Relaxed structures from a DFT study of SiFI2 adsorbed on Si-terminated Mo3Si(110)

They can include metastable forms and reference structures, such as a clean host or a free molecule. Learned potentials proposed many of the starting structures, and made any amorphous part.

A slab (FI2Mo48Si25), relaxed in rev-vdW-DF2 with the first 32 atoms held:
76
Lattice="11.9807 0 0 -3.9936 11.2955 0 0 0 22.5" pbc="T T F"
Si 5.99 0 6
Si 9.984 1.412 6
Si 1.997 2.824 6
Si 5.99 4.236 6
Si -1.997 5.648 6
Si 1.997 7.06 6
Si 5.99 8.472 6
Si -1.997 9.884 6
Mo 0.499 0.706 6.865
Mo 3.494 0.706 6.865
Mo -0.499 3.53 6.865
Mo 8.486 3.53 6.865
Mo 4.493 6.354 6.865
Mo 7.488 6.354 6.865
Mo 0.499 9.178 6.865
Mo 3.494 9.178 6.865
Mo 7.987 0.706 7.729
Mo 5.99 2.118 7.729
Mo 3.994 3.53 7.729
Mo 1.997 4.942 7.729
Mo 0 6.354 7.729
Mo -1.997 7.766 7.729
Mo 7.987 9.178 7.729
Mo 5.99 10.589 7.729
Mo 1.498 2.118 8.594
Mo 10.483 2.118 8.594
Mo 6.489 4.942 8.594
Mo 9.485 4.942 8.594
Mo 2.496 7.766 8.594
Mo 5.491 7.766 8.594
Mo -1.498 10.589 8.594
Mo 1.498 10.589 8.594
Si 0.017 0.007 9.442
Si 3.98 1.405 9.436
Si 7.992 2.831 9.425
Si -0.002 4.239 9.446
Si 3.994 5.666 9.442
Si 7.99 7.059 9.447
Si 0.014 8.492 9.438
Si 3.992 9.868 9.436
Mo 9.428 0.616 10.316
Mo 6.552 0.795 10.316
Mo 5.425 3.446 10.315
Mo 2.528 3.636 10.323
Mo 1.418 6.292 10.329
Mo -1.436 6.441 10.28
Mo -2.527 9.082 10.329
Mo 6.579 9.243 10.323
Mo 9.982 3.515 11.143
Mo 7.973 4.935 11.142
Mo 2.005 0.714 11.16
Mo 0.002 2.12 11.163
Mo 5.991 6.357 11.163
Mo 3.999 7.776 11.16
Mo 2.009 9.195 11.158
Mo 0.012 10.607 11.158
Mo 4.451 2.066 12.114
Mo 7.534 2.183 12.097
Mo 3.546 5.039 12.093
Mo 4.458 10.533 12.114
Mo 7.563 10.671 12.093
Mo 0.408 4.824 12.212
Mo 8.406 7.64 12.212
Mo -0.427 7.868 12.205
Si -1.963 5.696 12.576
Si 6.039 0.069 12.691
Si 9.947 1.347 12.687
Si 2.062 2.894 12.691
Si 5.942 4.179 12.687
Si 1.952 7.004 12.693
Si 6.035 8.556 12.691
Si -2.034 9.823 12.693
Si -0.743 7.417 14.602
I 0.054 4.925 15.16
I 8.621 7.339 15.16
F -0.202 8.178 15.922

A slab (FI2Mo48Si25), relaxed in rev-vdW-DF2 with the first 32 atoms held:
76
Lattice="11.9807 0 0 -3.9936 11.2955 0 0 0 22.5" pbc="T T F"
Si 5.99 0 6
Si 9.984 1.412 6
Si 1.997 2.824 6
Si 5.99 4.236 6
Si -1.997 5.648 6
Si 1.997 7.06 6
Si 5.99 8.472 6
Si -1.997 9.884 6
Mo 0.499 0.706 6.865
Mo 3.494 0.706 6.865
Mo -0.499 3.53 6.865
Mo 8.486 3.53 6.865
Mo 4.493 6.354 6.865
Mo 7.488 6.354 6.865
Mo 0.499 9.178 6.865
Mo 3.494 9.178 6.865
Mo 7.987 0.706 7.729
Mo 5.99 2.118 7.729
Mo 3.994 3.53 7.729
Mo 1.997 4.942 7.729
Mo 0 6.354 7.729
Mo -1.997 7.766 7.729
Mo 7.987 9.178 7.729
Mo 5.99 10.589 7.729
Mo 1.498 2.118 8.594
Mo 10.483 2.118 8.594
Mo 6.489 4.942 8.594
Mo 9.485 4.942 8.594
Mo 2.496 7.766 8.594
Mo 5.491 7.766 8.594
Mo -1.498 10.589 8.594
Mo 1.498 10.589 8.594
Si 0.015 0.009 9.44
Si 3.978 1.402 9.443
Si 7.993 2.834 9.431
Si -0.008 4.228 9.438
Si 3.998 5.659 9.438
Si 7.986 7.045 9.441
Si 0.004 8.477 9.447
Si 3.984 9.873 9.434
Mo 9.424 0.618 10.319
Mo 6.546 0.79 10.319
Mo 5.425 3.443 10.317
Mo 2.528 3.624 10.319
Mo 1.423 6.288 10.299
Mo -1.419 6.424 10.321
Mo -2.529 9.078 10.321
Mo 6.555 9.264 10.314
Mo 9.979 3.518 11.146
Mo 1.995 0.71 11.168
Mo -0.01 2.11 11.162
Mo 7.983 4.929 11.152
Mo 5.992 6.352 11.155
Mo 4.001 7.776 11.15
Mo 1.994 9.18 11.162
Mo 0.002 10.594 11.17
Mo 4.438 2.065 12.116
Mo 7.531 2.18 12.106
Mo 3.556 5.02 12.081
Mo 8.434 7.675 12.088
Mo 4.449 10.527 12.102
Mo 7.527 10.643 12.116
Mo 0.41 4.842 12.211
Mo -0.411 7.881 12.21
Si 1.977 6.969 12.645
Si 6.031 0.067 12.691
Si 9.94 1.355 12.696
Si 2.031 2.901 12.705
Si 5.947 4.172 12.689
Si -1.976 5.697 12.675
Si 6.039 8.531 12.684
Si -2.06 9.819 12.688
Si 0.314 5.173 14.673
I -0.162 7.779 15.13
F 1.552 4.979 15.699
I 10.387 4.086 15.924
